Relaxed structures: Pbcn Mo2C(101) on P4/mmm TiAl(110)

3 cells of Mo2C(101) on 8 of TiAl(110), with [1-1-1] along [1-1-2]; the film is strained by +4.1% and −2.8% in the plane and −0.1% along its normal. The learned potential PET-MAD placed the film on the substrate, for up to three pairs of terminations. DFT then relaxed up to 6 Å on each side of the interface, with the rest of the substrate held and the rest of the film rigid, and the same atoms of each slab alone.

The strained slab of Pbcn Mo2C(101) alone (42 C and 84 Mo atoms), relaxed in r2SCAN+rVV10:
126
Lattice="3.9686 8.1226 0 -11.9057 8.1226 0 0 0 25.6" pbc="T T F"
C -0.441 0.724 7.018
C -3.087 6.139 7.018
C -5.733 11.555 7.018
C -7.008 6.053 7.248
C -0.393 8.761 7.248
C -9.653 11.468 7.248
Mo -5.064 6.785 7.276
Mo 1.551 9.492 7.276
Mo -7.709 12.2 7.276
Mo 0.375 2.553 7.553
Mo -2.271 7.968 7.553
Mo -4.917 13.383 7.553
Mo -1.363 5.267 7.674
Mo -10.623 7.974 7.674
Mo -4.008 10.682 7.674
Mo -6.299 4.601 8.627
Mo 0.316 7.309 8.627
Mo -8.944 10.016 8.627
Mo 1.643 4.665 8.745
Mo -7.617 7.373 8.745
Mo -1.003 10.08 8.745
C -4.319 3.866 8.863
C -0.323 3.858 8.897
C -9.583 6.566 8.897
C 2.295 6.574 8.863
C -6.965 9.281 8.863
C -2.969 9.274 8.897
Mo -2.332 3.115 9.106
Mo -3.632 5.762 9.077
Mo -4.978 8.53 9.106
Mo 2.982 8.47 9.077
Mo -6.278 11.177 9.077
Mo -7.624 13.945 9.106
Mo 0.456 2.589 10.409
Mo -0.832 5.271 10.362
Mo -10.092 7.978 10.362
Mo -2.19 8.004 10.41
Mo -3.477 10.686 10.362
Mo -4.836 13.419 10.409
C -1.5 1.803 10.616
C -4.145 7.218 10.616
C -0.162 7.217 10.626
C -9.422 9.925 10.626
C -6.791 12.633 10.616
C -2.807 12.632 10.626
Mo -6.082 6.463 10.902
Mo 0.532 9.171 10.902
Mo -8.728 11.878 10.902
Mo -4.774 3.769 10.983
Mo 1.84 6.477 10.983
Mo -7.42 9.184 10.983
Mo -0.651 0.466 12.06
Mo -3.297 5.881 12.06
Mo -5.942 11.296 12.06
Mo -1.982 3.173 12.153
Mo -4.627 8.588 12.153
Mo -7.273 14.003 12.153
C -1.293 5.124 12.411
C -10.553 7.831 12.411
C -6.588 7.82 12.392
C -3.939 10.539 12.411
C 0.026 10.527 12.392
C -9.234 13.235 12.392
Mo 0.717 4.306 12.646
Mo -8.543 7.014 12.646
Mo -1.928 9.721 12.646
Mo -0.561 7.038 12.673
Mo -9.821 9.745 12.673
Mo -3.207 12.453 12.673
Mo -4.492 3.828 13.84
Mo 2.123 6.535 13.84
Mo -7.137 9.243 13.84
Mo -5.783 6.547 13.854
Mo 0.831 9.255 13.854
Mo -8.429 11.962 13.854
C -7.752 5.742 14.114
C -3.767 5.755 14.089
C -1.138 8.449 14.114
C 2.847 8.462 14.089
C -10.398 11.157 14.114
C -6.413 11.17 14.089
Mo -0.458 2.29 14.424
Mo -3.104 7.705 14.424
Mo -5.75 13.12 14.424
Mo -1.793 4.97 14.452
Mo -11.053 7.677 14.452
Mo -4.439 10.385 14.452
Mo 1.032 4.365 15.643
Mo -8.228 7.073 15.643
Mo -0.341 7.162 15.584
Mo -1.613 9.78 15.643
Mo -9.601 9.869 15.584
Mo -2.987 12.577 15.584
C -4.939 3.63 15.851
C -0.977 3.681 15.928
C 1.675 6.337 15.851
C -7.585 9.045 15.851
C -3.623 9.096 15.928
C -6.268 14.511 15.928
Mo -4.267 5.593 16.119
Mo 2.347 8.3 16.119
Mo -6.913 11.008 16.119
Mo -2.912 2.819 16.242
Mo -5.557 8.234 16.242
Mo -8.203 13.649 16.242
Mo -1.596 5.223 17.232
Mo -10.856 7.931 17.232
Mo -4.242 10.639 17.232
Mo -0.127 2.316 17.26
Mo -2.773 7.731 17.26
Mo -5.418 13.146 17.26
Mo -6.684 6.269 17.719
Mo -0.07 8.977 17.719
Mo -9.33 11.684 17.719
C -2.057 1.637 17.809
Mo 1.145 6.23 17.783
C -0.803 7.046 17.798
C -4.703 7.052 17.809
Mo -8.115 8.938 17.783
C -10.063 9.754 17.798
Mo -1.501 11.645 17.783
C -7.348 12.467 17.809
C -3.449 12.461 17.798
Mo -3.896 5.378 18.587
Mo 2.718 8.085 18.587
Mo -6.542 10.793 18.587
